Relaxed structures from a DFT study of Sc on C's site at the intrinsic stacking fault on (111) in C (Fd-3m)

They can include metastable forms, forms that only their symmetry keeps from distorting, and reference structures, such as a clean host or a free molecule. Many lattices were held, and may come from another functional. Learned potentials proposed many of the starting structures, and made any amorphous part.

A periodic cell with the fault and a point defect at one site (263 C and 1 Sc atoms, charge -1), relaxed in r2SCAN:
264
Lattice="7.5537 -4.3611 0 0 8.7223 0 0 0 22.6721" pbc="T T T"
C 2.519 -0.315 1.381
C 0.99 2.336 1.382
C 4.049 2.336 1.381
C 6.254 -2.177 1.512
C 0.006 0.002 1.501
C 5.032 0.002 1.501
C 7.53 0.033 1.512
C 6.338 2.184 1.512
C 2.519 4.354 1.501
C 5.062 4.395 1.512
C 1.243 6.501 1.512
C 3.796 6.501 1.511
C 5.037 -2.909 2.021
C 7.509 -2.883 2.005
C 3.779 -0.781 2.004
C 6.282 -0.719 2.023
C 5.083 1.478 2.004
C 6.31 3.642 2.023
C 1.216 3.66 2.005
C 3.823 3.661 2.004
C 0.001 5.814 2.021
C 2.519 5.797 2.023
C 1.259 7.941 2.004
Sc 2.521 1.45 2.082
C 5.037 -2.908 3.576
C 1.268 -0.731 3.579
C 3.769 -0.731 3.579
C 6.288 -0.723 3.574
C 0.002 1.462 3.579
C 5.035 1.462 3.579
C 1.253 3.628 3.579
C 3.785 3.628 3.579
C 6.303 3.638 3.574
C 0.001 5.814 3.576
C 2.519 5.805 3.574
C 2.518 1.453 3.969
C 6.299 -3.632 4.092
C 5.032 -1.453 4.092
C 7.55 -1.452 4.092
C 6.292 0.729 4.092
C 5.041 2.909 4.092
C 1.259 5.083 4.092
C 3.778 5.083 4.092
C 0.004 7.269 4.092
C 2.518 7.262 4.092
C 1.251 0.721 4.164
C 3.786 0.721 4.164
C 2.519 2.916 4.164
C 5.038 -1.456 5.643
C 7.551 -1.453 5.641
C 6.297 0.725 5.643
C 5.039 2.908 5.641
C 7.553 2.906 5.643
C 1.259 5.089 5.643
C 3.777 5.089 5.643
C 6.294 5.086 5.643
C 2.518 7.264 5.642
C 1.227 0.707 5.685
C 3.81 0.707 5.685
C 2.518 2.944 5.685
C 3.778 -2.182 6.154
C 6.294 -2.183 6.154
C 2.518 -0.01 6.172
C 5.051 -0.01 6.182
C 1.252 2.184 6.172
C 3.785 2.184 6.172
C 6.296 2.179 6.154
C 0.001 4.361 6.154
C 2.518 4.378 6.182
C 5.036 4.361 6.154
C 7.539 4.352 6.182
C 1.258 6.541 6.154
C 3.778 -2.181 7.698
C 6.295 -2.182 7.698
C 2.518 -0.005 7.704
C 5.046 -0.007 7.71
C 1.256 2.182 7.703
C 3.781 2.182 7.703
C 6.295 2.179 7.698
C 0.001 4.36 7.698
C 2.518 4.372 7.71
C 5.035 4.36 7.698
C 7.544 4.354 7.71
C 1.259 6.541 7.698
C 7.551 -2.91 8.215
C 3.78 -0.73 8.216
C 6.299 -0.73 8.218
C 2.518 1.453 8.212
C 5.039 1.451 8.215
C 1.259 3.636 8.216
C 3.778 3.637 8.216
C 6.291 3.631 8.218
C 0 5.814 8.21
C 2.518 5.819 8.218
C 5.036 5.814 8.21
C 1.257 7.992 8.215
C 2.518 1.453 9.748
C 0 5.813 9.748
C 5.036 5.814 9.748
C 7.553 -2.909 9.75
C 3.778 -0.729 9.75
C 6.298 -0.73 9.751
C 5.038 1.452 9.75
C 1.259 3.634 9.75
C 3.778 3.634 9.75
C 6.292 3.631 9.751
C 2.518 5.817 9.751
C 1.258 7.993 9.75
C 2.518 -1.454 10.268
C 5.037 -1.456 10.267
C 1.259 0.725 10.265
C 3.778 0.725 10.266
C 6.296 0.725 10.267
C 0.001 2.906 10.268
C 2.518 2.907 10.265
C 5.036 2.905 10.268
C 1.259 5.088 10.267
C 3.777 5.088 10.267
C 6.294 5.086 10.267
C -0.001 7.267 10.267
C 2.518 -1.455 11.826
C 5.037 -1.455 11.825
C 1.259 0.725 11.824
C 3.777 0.725 11.824
C 6.296 0.725 11.825
C 0.001 2.906 11.826
C 2.519 2.906 11.824
C 5.036 2.905 11.826
C 1.259 5.087 11.825
C 3.778 5.087 11.825
C 6.295 5.086 11.825
C 0 7.267 11.825
C 3.778 -0.728 12.346
C 6.296 -0.729 12.346
C 0.001 1.452 12.346
C 2.519 1.452 12.345
C 5.036 1.452 12.346
C 1.26 3.633 12.346
C 3.778 3.633 12.346
C 6.295 3.632 12.346
C 0.001 5.813 12.346
C 2.519 5.814 12.346
C 5.037 5.813 12.346
C 1.26 7.994 12.346
C 3.778 -0.728 13.904
C 6.296 -0.729 13.904
C 0.001 1.452 13.904
C 2.519 1.452 13.903
C 5.037 1.452 13.904
C 1.26 3.633 13.904
C 3.778 3.633 13.904
C 6.296 3.633 13.904
C 0.001 5.813 13.904
C 2.519 5.813 13.904
C 5.037 5.813 13.904
C 1.26 7.994 13.904
C 6.296 -3.636 14.42
C 2.519 -1.455 14.421
C 5.037 -1.456 14.421
C 1.261 0.725 14.42
C 3.778 0.725 14.42
C 6.296 0.725 14.421
C 0.001 2.906 14.421
C 2.519 2.905 14.42
C 5.037 2.906 14.421
C 1.26 5.086 14.42
C 3.778 5.086 14.421
C 0.001 7.267 14.421
C 6.297 -3.636 15.955
C 2.519 -1.455 15.956
C 5.037 -1.455 15.955
C 1.261 0.726 15.955
C 3.778 0.726 15.955
C 6.296 0.726 15.955
C 0.002 2.906 15.956
C 2.519 2.905 15.955
C 5.037 2.906 15.956
C 1.26 5.086 15.955
C 3.778 5.086 15.955
C 0.002 7.267 15.955
C 6.296 -2.182 16.468
C 0.003 -0.001 16.466
C 2.52 -0.001 16.469
C 5.036 -0.001 16.466
C 1.261 2.179 16.469
C 3.778 2.179 16.469
C 6.297 2.179 16.468
C 0.001 4.36 16.468
C 2.52 4.358 16.466
C 5.038 4.36 16.468
C 1.26 6.54 16.468
C 3.778 6.54 16.468
C 6.296 -2.181 18.004
C 0.004 0 18
C 2.52 -0.001 18.006
C 5.036 -0.001 18
C 1.261 2.179 18.006
C 3.779 2.179 18.006
C 6.298 2.18 18.004
C 0.001 4.36 18.004
C 2.52 4.357 18
C 5.039 4.36 18.004
C 1.261 6.539 18.004
C 3.779 6.539 18.004
C 5.038 -2.909 18.517
C 1.261 -0.728 18.516
C 3.779 -0.728 18.516
C 6.291 -0.725 18.512
C 0.002 1.452 18.516
C 2.52 1.452 18.521
C 5.038 1.452 18.516
C 1.261 3.633 18.516
C 3.779 3.633 18.516
C 6.302 3.636 18.512
C 0.002 5.813 18.517
C 2.52 5.807 18.511
C 6.289 -0.723 20.044
C 6.305 3.638 20.044
C 2.52 5.804 20.044
C 5.038 -2.909 20.056
C 3.778 -0.731 20.052
C 0 1.455 20.053
C 2.52 1.452 20.063
C 5.04 1.455 20.052
C 1.258 3.634 20.052
C 3.782 3.634 20.052
C 0.002 5.814 20.056
C 1.262 7.991 20.052
C 7.539 -1.445 20.549
C 5.055 2.916 20.548
C 2.52 7.247 20.548
C 6.299 -3.633 20.567
C 5.035 -1.454 20.567
C 1.259 0.725 20.573
C 3.78 0.725 20.573
C 6.294 0.728 20.567
C 2.52 2.908 20.573
C 1.26 5.083 20.567
C 3.78 5.083 20.567
C 0.005 7.268 20.567
C 6.297 -3.631 22.11
C 5.033 -1.457 22.11
C 7.533 -1.442 22.07
C 1.255 0.723 22.114
C 3.784 0.722 22.114
C 6.296 0.731 22.11
C 2.52 2.913 22.114
C 5.061 2.92 22.069
C 1.257 5.084 22.11
C 3.782 5.084 22.11
C 2.52 7.241 22.069
C 0.006 7.266 22.11
C 6.286 -2.177 22.621
C 2.52 -0.054 22.599
C 0.002 -0.001 22.629
C 5.037 -0.001 22.628
C 7.546 0.006 22.621
C 1.216 2.206 22.6
C 3.824 2.206 22.599
C 6.308 2.184 22.621
C 2.52 4.36 22.629
C 5.047 4.367 22.621
C 1.259 6.529 22.621
C 3.78 6.529 22.621

A periodic cell with the fault and a point defect at one site (263 C and 1 Sc atoms, charge -1), relaxed in r2SCAN:
264
Lattice="7.5537 -4.3611 0 0 8.7223 0 0 0 22.6721" pbc="T T T"
Sc 0 0.313 0.098
C 6.282 -2.205 1.523
C 2.519 -0.002 1.524
C 5.039 -0.008 1.521
C 1.272 2.156 1.524
C 3.786 2.177 1.52
C 6.297 2.17 1.531
C 0 4.345 1.519
C 2.515 4.353 1.521
C 5.035 4.359 1.524
C 1.257 6.532 1.531
C 3.768 6.538 1.52
C 0 8.662 1.931
C 3.775 -0.734 2.038
C 6.297 -0.744 2.035
C 2.526 1.444 2.039
C 5.04 1.445 2.041
C 1.257 3.618 2.035
C 3.779 3.627 2.038
C 0 5.802 2.04
C 2.514 5.806 2.041
C 5.028 5.805 2.039
C 0 1.432 2.122
C 6.28 3.606 2.119
C 1.274 7.967 2.119
C 3.78 -0.739 3.591
C 6.296 -0.739 3.588
C 2.522 1.443 3.59
C 5.033 1.441 3.592
C 0 1.469 3.633
C 1.258 3.623 3.588
C 3.774 3.622 3.591
C 6.257 3.601 3.639
C 0 5.8 3.589
C 2.521 5.802 3.592
C 5.032 5.805 3.59
C 1.297 7.962 3.639
C 5.037 -1.464 4.101
C 1.27 0.716 4.122
C 3.778 0.714 4.103
C 6.294 0.715 4.101
C 0 2.91 4.126
C 2.517 2.897 4.101
C 5.018 2.886 4.134
C 1.26 5.076 4.101
C 3.776 5.075 4.103
C 6.284 5.077 4.122
C 0 7.247 4.123
C 2.536 7.247 4.134
C 5.037 -1.463 5.646
C 3.777 0.716 5.647
C 6.294 0.717 5.645
C 2.517 2.898 5.646
C 1.26 5.078 5.645
C 3.777 5.078 5.647
C 1.264 0.719 5.653
C 0 2.908 5.656
C 5.024 2.891 5.661
C 6.291 5.08 5.653
C 0 7.254 5.653
C 2.53 7.252 5.661
C 6.295 -2.186 6.163
C 2.522 -0.011 6.165
C 5.036 -0.009 6.158
C 1.26 2.175 6.163
C 3.772 2.169 6.167
C 6.292 2.169 6.164
C 0 4.357 6.164
C 2.518 4.352 6.158
C 5.032 4.351 6.165
C 1.263 6.53 6.164
C 3.782 6.53 6.167
C 0 8.713 6.16
C 6.295 -2.186 7.699
C 2.52 -0.007 7.7
C 5.036 -0.007 7.698
C 1.259 2.175 7.699
C 3.773 2.172 7.702
C 6.294 2.173 7.7
C 0 4.358 7.7
C 2.518 4.355 7.698
C 5.035 4.354 7.7
C 1.26 6.534 7.7
C 3.781 6.533 7.702
C 0 8.716 7.698
C 3.778 -0.733 8.212
C 6.295 -0.731 8.212
C 0 1.448 8.211
C 2.517 1.447 8.214
C 5.035 1.447 8.212
C 1.259 3.63 8.211
C 3.776 3.628 8.212
C 6.294 3.628 8.211
C 0 5.81 8.213
C 2.519 5.808 8.212
C 5.037 5.809 8.214
C 1.26 7.989 8.211
C 3.778 -0.73 9.747
C 6.295 -0.73 9.747
C 5.035 1.45 9.747
C 0 1.45 9.746
C 2.517 1.45 9.748
C 1.259 3.631 9.747
C 3.776 3.631 9.747
C 6.295 3.631 9.746
C 0 5.812 9.747
C 2.519 5.811 9.747
C 5.037 5.811 9.748
C 1.259 7.992 9.746
C 5.036 -1.456 10.264
C 1.259 0.724 10.264
C 3.777 0.724 10.264
C 6.295 0.724 10.264
C 0 2.905 10.263
C 2.518 2.905 10.264
C 5.036 2.905 10.263
C 1.259 5.085 10.264
C 3.777 5.085 10.264
C 6.295 5.085 10.264
C 0 7.266 10.263
C 2.518 7.266 10.263
C 6.295 -3.634 11.821
C 2.518 -1.454 11.821
C 5.036 -1.454 11.822
C 1.259 0.727 11.822
C 3.777 0.727 11.822
C 6.295 0.727 11.822
C 0 2.908 11.821
C 2.518 2.907 11.822
C 5.036 2.907 11.821
C 1.259 5.088 11.821
C 3.777 5.088 11.822
C 0 7.269 11.821
C 5.036 -2.907 12.342
C 1.259 -0.726 12.342
C 3.777 -0.726 12.342
C 6.295 -0.726 12.342
C 0 1.455 12.342
C 2.518 1.454 12.343
C 5.036 1.454 12.342
C 1.259 3.635 12.342
C 3.777 3.635 12.342
C 6.295 3.635 12.342
C 0 5.816 12.342
C 2.518 5.815 12.342
C 5.036 -2.904 13.9
C 1.259 -0.723 13.899
C 3.777 -0.723 13.899
C 6.295 -0.724 13.9
C 0 1.457 13.9
C 2.518 1.457 13.901
C 5.037 1.457 13.899
C 1.259 3.638 13.9
C 3.778 3.638 13.899
C 6.296 3.638 13.899
C 0 5.818 13.9
C 2.518 5.818 13.899
C 6.296 -3.63 14.417
C 2.516 -1.449 14.414
C 5.036 -1.449 14.416
C 1.259 0.731 14.417
C 3.778 0.731 14.416
C 6.295 0.731 14.417
C 0 2.911 14.416
C 2.519 2.912 14.416
C 5.038 2.912 14.414
C 1.259 5.092 14.417
C 3.777 5.092 14.416
C 0 7.273 14.417
C 2.516 -1.446 15.947
C 0.001 2.914 15.95
C 5.039 2.915 15.946
C 6.296 -3.627 15.953
C 5.035 -1.446 15.951
C 1.259 0.734 15.953
C 3.779 0.734 15.95
C 6.296 0.733 15.952
C 2.52 2.915 15.951
C 1.259 5.094 15.952
C 3.776 5.095 15.95
C 0 7.275 15.953
C 3.771 -2.17 16.457
C 6.295 -2.172 16.464
C 0.001 0.007 16.469
C 2.519 0.007 16.462
C 5.037 0.008 16.465
C 1.259 2.189 16.464
C 3.784 2.192 16.457
C 6.296 2.188 16.464
C 0.001 4.366 16.463
C 2.518 4.369 16.465
C 5.036 4.369 16.462
C 1.259 6.549 16.464
C 3.767 -2.166 17.987
C 6.292 -2.169 18
C 0.001 0.008 18.009
C 2.522 0.012 17.997
C 5.037 0.01 18.003
C 1.263 2.192 18
C 3.788 2.196 17.987
C 6.297 2.189 18.001
C 0.001 4.367 17.999
C 2.518 4.371 18.003
C 5.033 4.374 17.997
C 1.258 6.55 18.001
C 5.015 -2.886 18.489
C 1.262 -0.718 18.518
C 3.775 -0.714 18.512
C 6.295 -0.718 18.516
C 0.001 1.464 18.519
C 2.54 1.475 18.489
C 5.042 1.465 18.514
C 1.26 3.643 18.516
C 3.78 3.647 18.512
C 6.293 3.643 18.519
C 0.001 5.816 18.509
C 2.513 5.826 18.514
C 5.007 -2.882 20.005
C 2.548 1.479 20.005
C 0.001 5.818 20.041
C 1.266 -0.717 20.058
C 3.777 -0.712 20.055
C 6.292 -0.716 20.058
C 0 1.467 20.06
C 5.044 1.464 20.057
C 1.262 3.645 20.058
C 3.778 3.649 20.055
C 6.288 3.644 20.058
C 2.51 5.825 20.057
C 1.319 0.758 20.529
C 6.236 5.118 20.529
C 2.518 -1.444 20.575
C 5.026 -1.435 20.562
C 3.795 0.741 20.564
C 6.299 0.734 20.575
C 0 2.914 20.57
C 2.529 2.926 20.562
C 5.037 2.917 20.575
C 1.255 5.095 20.575
C 3.76 5.102 20.564
C 0 7.261 20.575
C 1.589 0.869 21.964
C 5.966 5.23 21.964
C 2.517 -1.446 22.123
C 5.01 -1.413 22.124
C 3.834 0.734 22.13
C 6.293 0.714 22.132
C 0 2.899 22.108
C 2.544 2.948 22.124
C 5.037 2.915 22.123
C 1.261 5.075 22.132
C 3.72 5.096 22.13
C 0 7.13 22.073
C 3.759 -2.171 22.641
C 6.229 -2.158 22.607
C 2.587 0.018 22.618
C 5.051 0.013 22.639
C 1.325 2.204 22.607
C 3.795 2.19 22.641
C 6.303 2.169 22.637
C 0 4.352 22.641
C 2.503 4.374 22.639
C 4.967 4.379 22.618
C 1.251 6.53 22.637
